Relaxed structures: Pnma ThSe2(100) on Fd-3m Ge(100)

2 cells of ThSe2(100) on 5 of Ge(100), with [010] along [01-3]; the film is strained by +0.9% and −1.5% in the plane and +0.4% along its normal. The learned potential PET-MAD placed the film on the substrate, for up to three pairs of terminations. DFT then relaxed up to 6 Å on each side of the interface, with the rest of the substrate held and the rest of the film rigid, and the same atoms of each slab alone.

The interface (80 Ge, 10 H, 48 Se and 24 Th atoms), relaxed in r2SCAN+rVV10:
162
Lattice="4.0008 8.0016 0 -8.0016 4.0008 0 0 0 60.48" pbc="T T F"
H -2.807 2.016 7.105
H -1.188 2.007 7.11
H -6.807 6.016 7.105
H -5.189 6.008 7.11
H -2.807 6.016 7.105
H -1.188 6.008 7.11
H 1.194 6.016 7.105
H 2.812 6.008 7.11
H -2.807 10.017 7.105
H -1.188 10.009 7.11
Ge -3.996 2.009 8.05
Ge 0.005 2.009 8.05
Ge -3.996 6.01 8.05
Ge 0.005 6.01 8.05
Ge -3.996 10.011 8.05
Ge 0.003 0.008 9.427
Ge -3.997 4.009 9.427
Ge 0.003 4.009 9.427
Ge -3.997 8.01 9.427
Ge 0.003 8.01 9.427
Ge -5.998 4.005 10.836
Ge -1.997 4.005 10.836
Ge 2.004 4.005 10.836
Ge -1.997 8.006 10.836
Ge 2.004 8.006 10.836
Ge -1.999 2.005 12.257
Ge -6 6.005 12.257
Ge -1.999 6.005 12.257
Ge 2.001 6.005 12.257
Ge -2 10.006 12.257
Ge -4.001 2 13.674
Ge 0 2 13.674
Ge -4.001 6.001 13.674
Ge 0 6.001 13.674
Ge -4.001 10.002 13.674
Ge 0 0 15.088
Ge -4.001 4.001 15.088
Ge 0 4.001 15.088
Ge -4.001 8.002 15.088
Ge 0 8.002 15.088
Ge -6.001 4.001 16.503
Ge -2 4.001 16.503
Ge 2 4.001 16.503
Ge -2 8.002 16.503
Ge 2 8.002 16.503
Ge -2 2 17.917
Ge -6.001 6.001 17.917
Ge -2 6.001 17.917
Ge 2 6.001 17.917
Ge -2 10.002 17.917
Ge -4.001 2 19.332
Ge 0 2 19.332
Ge -4.001 6.001 19.332
Ge 0 6.001 19.332
Ge -4.001 10.002 19.332
Ge 0 0 20.746
Ge -4.001 4.001 20.746
Ge 0 4.001 20.746
Ge -4.001 8.002 20.746
Ge 0 8.002 20.746
Ge -6.001 4.001 22.161
Ge -2 4.001 22.161
Ge 2 4.001 22.161
Ge -2 8.002 22.161
Ge 2 8.002 22.161
Ge -2 2 23.575
Ge -6.001 6.001 23.575
Ge -2 6.001 23.575
Ge 2 6.001 23.575
Ge -2 10.002 23.575
Ge -4 2.032 25.046
Ge 0.018 2.066 24.99
Ge -4.024 5.936 24.968
Ge 0.011 6.061 24.976
Ge -4.015 9.984 24.978
Ge -7.987 4.025 26.33
Ge -4.187 7.927 26.322
Ge 0.1 4.104 26.406
Ge -4.045 4.033 26.522
Ge 0.026 8.018 26.46
Ge -2.156 8.001 27.587
Ge -1.919 4.096 27.774
Ge -6.108 4.19 27.932
Ge 2.099 7.912 27.857
Ge 2.004 4.066 28.027
Ge -1.185 2.038 28.867
Ge -2.744 10.001 28.858
Ge -1.847 6.113 29.169
Ge 2.776 6.067 29.443
Ge -6.724 6.12 29.484
Se -3.776 5.294 30.454
Se -1.1 9.178 30.518
Se -1.918 1.826 31.27
Se 0.077 5.639 31.258
Th -2.33 7.071 32.267
Th -4.385 3.196 32.443
Th 2.26 7.081 32.42
Th 0.359 3.135 32.527
Se -3.179 9.991 32.969
Se -5.135 6.021 33.164
Se -1.953 4.347 34.005
Se 0.058 8.371 33.968
Se -0.317 0.983 34.527
Se 1.731 5.025 34.571
Se -3.052 7.45 35.244
Se -5.102 3.429 35.31
Th -3.626 10.19 36.084
Th -2.602 2.203 36.175
Th -5.578 6.211 36.166
Th -0.601 6.204 36.175
Se -0.086 3.436 37.011
Se 1.914 7.437 37.011
Se -3.329 5.039 37.848
Se -1.329 9.04 37.848
Se -6.95 4.37 38.299
Se -4.95 8.371 38.299
Se -2.192 1.97 39.137
Se -0.192 5.971 39.137
Th -4.678 3.201 39.993
Th 0.324 3.202 39.972
Th -2.677 7.202 39.993
Th 2.325 7.203 39.972
Se -5.195 5.971 40.832
Se -3.195 9.971 40.832
Se -1.95 4.369 41.667
Se 0.05 8.37 41.667
Se -0.328 1.038 42.119
Se 1.672 5.039 42.119
Se -5.085 3.437 42.953
Se -3.085 7.438 42.953
Th -2.602 2.203 43.815
Th -5.6 6.207 43.793
Th -0.601 6.204 43.815
Th -3.599 10.208 43.793
Se -0.086 3.436 44.651
Se 1.914 7.437 44.651
Se -3.329 5.039 45.488
Se -1.329 9.04 45.488
Se -6.95 4.37 45.939
Se -4.95 8.371 45.939
Se -2.192 1.97 46.777
Se -0.192 5.971 46.777
Th -4.678 3.201 47.633
Th 0.324 3.202 47.612
Th -2.677 7.202 47.633
Th 2.325 7.203 47.612
Se -5.194 5.964 48.601
Se -3.194 9.965 48.601
Se -2.062 4.398 49.146
Se -0.061 8.398 49.146
Se -0.319 1.026 49.728
Se 1.681 5.027 49.728
Se -5.098 3.418 50.98
Se -3.097 7.419 50.98
Th -2.557 2.143 51.181
Th -0.557 6.143 51.181
Th -6.029 6.384 51.603
Th -4.029 10.385 51.603
Se -0.813 3.774 52.71
Se 1.187 7.775 52.71
Se -7.317 4.531 53.32
Se -5.316 8.532 53.32

The strained slab of Pnma ThSe2(100) alone (48 Se and 24 Th atoms), relaxed in r2SCAN+rVV10:
72
Lattice="4.0008 8.0016 0 -8.0016 4.0008 0 0 0 36" pbc="T T F"
Se -3.276 5.058 6.578
Se -1.275 9.059 6.578
Se -1.675 1.758 7.26
Se 0.325 5.758 7.26
Th -4.393 3.116 8.294
Th -2.392 7.117 8.294
Th 0.195 3.323 8.717
Th 2.195 7.324 8.717
Se -5.294 6.065 9.021
Se -3.294 10.066 9.021
Se -2.054 4.449 10.15
Se -0.054 8.45 10.15
Se -0.357 1.097 10.727
Se 1.644 5.098 10.727
Se -5.173 3.502 11.291
Se -3.173 7.503 11.291
Th -5.679 6.256 12.209
Th -3.678 10.257 12.209
Th -2.703 2.281 12.285
Th -0.703 6.282 12.285
Se -0.188 3.513 13.12
Se 1.813 7.514 13.12
Se -3.431 5.116 13.957
Se -1.43 9.117 13.957
Se -7.052 4.447 14.408
Se -5.052 8.448 14.408
Se -2.294 2.047 15.246
Se -0.293 6.048 15.246
Th -4.779 3.279 16.103
Th 0.222 3.279 16.081
Th -2.779 7.279 16.103
Th 2.223 7.28 16.081
Se -5.297 6.048 16.942
Se -3.296 10.049 16.942
Se -2.052 4.446 17.777
Se -0.051 8.447 17.777
Se -0.43 1.115 18.229
Se 1.571 5.116 18.229
Se -5.187 3.515 19.063
Se -3.186 7.515 19.063
Th -2.703 2.281 19.925
Th -5.701 6.284 19.903
Th -0.703 6.282 19.925
Th -3.701 10.285 19.903
Se -0.188 3.513 20.76
Se 1.813 7.514 20.76
Se -3.431 5.116 21.598
Se -1.43 9.117 21.598
Se -7.052 4.447 22.048
Se -5.052 8.448 22.048
Se -2.294 2.047 22.886
Se -0.293 6.048 22.886
Th -4.779 3.279 23.743
Th 0.222 3.279 23.721
Th -2.779 7.279 23.743
Th 2.223 7.28 23.721
Se -5.296 6.042 24.711
Se -3.295 10.042 24.711
Se -2.163 4.475 25.256
Se -0.163 8.476 25.256
Se -0.421 1.103 25.838
Se 1.58 5.104 25.838
Se -5.199 3.495 27.089
Se -3.199 7.496 27.089
Th -2.659 2.22 27.29
Th -0.658 6.221 27.29
Th -6.131 6.461 27.713
Th -4.13 10.462 27.713
Se -0.915 3.851 28.819
Se 1.085 7.852 28.819
Se -7.418 4.609 29.43
Se -5.418 8.609 29.43
